Relaxed structures: Pm-3m Ca3SnO(100) on Fm-3m RbBr(100)

2 cells of Ca3SnO(100) on 2 of RbBr(100), with [001] along [011]; the film is strained by +0.8% and +0.8% in the plane and −0.3% along its normal. The learned potential PET-MAD placed the film on the substrate, for up to three pairs of terminations. DFT then relaxed up to 6 Å on each side of the interface, with the rest of the substrate held and the rest of the film rigid, and the same atoms of each slab alone.

The interface (12 Br, 30 Ca, 10 O, 12 Rb and 10 Sn atoms), relaxed in r2SCAN+rVV10:
74
Lattice="4.8483 0 0 0 9.6966 0 0 0 57.6" pbc="T T F"
Br 4.847 -0.001 6.968
Rb 2.424 2.425 6.968
Br 4.847 4.847 6.968
Rb 2.424 7.273 6.968
Rb 0.011 0.009 10.383
Br 2.419 2.424 10.39
Rb 0.011 4.857 10.383
Br 2.419 7.273 10.39
Br 0 0 13.822
Rb 2.424 2.424 13.822
Br 0 4.848 13.822
Rb 2.424 7.272 13.822
Rb 0 0 17.25
Br 2.424 2.424 17.25
Rb 0 4.848 17.25
Br 2.424 7.272 17.25
Br 4.843 4.851 20.599
Rb 2.419 2.397 20.694
Rb 2.419 7.29 20.805
Br 4.843 9.692 20.875
Rb 4.837 4.779 23.942
Br 2.413 2.532 24.127
Br 2.411 7.152 24.476
Rb 4.837 0.204 24.599
O 4.837 4.559 26.805
Ca 2.419 4.003 26.89
Ca 4.841 6.677 27.065
Ca 4.842 4.152 29.141
Sn 2.417 6.885 29.1
Ca 4.842 9.543 29.193
Sn 2.418 1.988 29.315
Ca 4.842 6.858 31.463
O 4.842 4.443 31.575
Ca 2.418 4.457 31.552
Ca 2.418 9.282 31.566
O 4.842 9.294 31.553
Ca 4.842 2.027 31.662
Sn 2.418 2.021 33.947
Ca 4.842 4.445 33.947
Sn 2.418 6.869 33.947
Ca 4.842 9.293 33.947
Ca 4.842 2.021 36.345
Ca 2.418 4.445 36.345
O 4.842 4.445 36.345
Ca 4.842 6.869 36.345
Ca 2.418 9.293 36.345
O 4.842 9.293 36.345
Sn 2.418 2.021 38.744
Ca 4.842 4.445 38.744
Sn 2.418 6.869 38.744
Ca 4.842 9.293 38.744
Ca 4.842 2.021 41.142
Ca 2.418 4.445 41.142
O 4.842 4.445 41.142
Ca 4.842 6.869 41.142
Ca 2.418 9.293 41.142
O 4.842 9.293 41.142
Sn 2.418 2.021 43.54
Ca 4.842 4.445 43.54
Sn 2.418 6.869 43.54
Ca 4.842 9.293 43.54
Ca 4.841 6.87 45.813
Ca 2.416 9.312 45.913
O 4.839 9.31 45.886
Ca 4.84 2.019 46.044
Ca 2.416 4.429 45.954
O 4.839 4.431 45.966
Sn 2.413 6.855 48.125
Ca 4.838 8.99 48.298
Ca 4.84 4.728 48.358
Sn 2.413 2.021 48.457
Ca 4.837 1.782 50.508
Ca 2.406 8.862 50.547
O 4.837 9.368 50.562

The strained slab of Pm-3m Ca3SnO(100) alone (30 Ca, 10 O and 10 Sn atoms), relaxed in r2SCAN+rVV10:
50
Lattice="4.8483 0 0 0 9.6966 0 0 0 38.4" pbc="T T F"
Ca 2.417 4.054 7.421
O 4.841 4.551 7.393
Ca 4.841 6.656 7.489
Sn 2.417 6.928 9.511
Ca 4.842 4.166 9.642
Ca 4.843 9.601 9.596
Sn 2.419 2.022 9.819
Ca 4.843 6.9 11.902
Ca 2.419 4.479 12.026
O 4.844 4.487 12.05
Ca 2.42 9.32 11.997
O 4.843 9.315 11.996
Ca 4.844 2.045 12.123
Sn 2.421 2.051 14.404
Ca 4.845 4.475 14.404
Sn 2.421 6.899 14.404
Ca 4.845 9.323 14.404
Ca 4.845 2.051 16.802
Ca 2.421 4.475 16.802
O 4.845 4.475 16.802
Ca 4.845 6.899 16.802
Ca 2.421 9.323 16.802
O 4.845 9.323 16.802
Sn 2.421 2.051 19.2
Ca 4.845 4.475 19.2
Sn 2.421 6.899 19.2
Ca 4.845 9.323 19.2
Ca 4.845 2.051 21.598
Ca 2.421 4.475 21.598
O 4.845 4.475 21.598
Ca 4.845 6.899 21.598
Ca 2.421 9.323 21.598
O 4.845 9.323 21.598
Sn 2.421 2.051 23.997
Ca 4.845 4.475 23.997
Sn 2.421 6.899 23.997
Ca 4.845 9.323 23.997
Ca 4.843 6.9 26.27
O 4.842 9.34 26.342
Ca 2.418 4.459 26.411
O 4.842 4.461 26.423
Ca 2.419 9.342 26.369
Ca 4.843 2.049 26.501
Sn 2.416 6.884 28.581
Ca 4.842 4.758 28.815
Ca 4.841 9.02 28.755
Sn 2.416 2.05 28.914
Ca 4.839 1.812 30.965
Ca 2.409 8.892 31.003
O 4.84 9.398 31.019
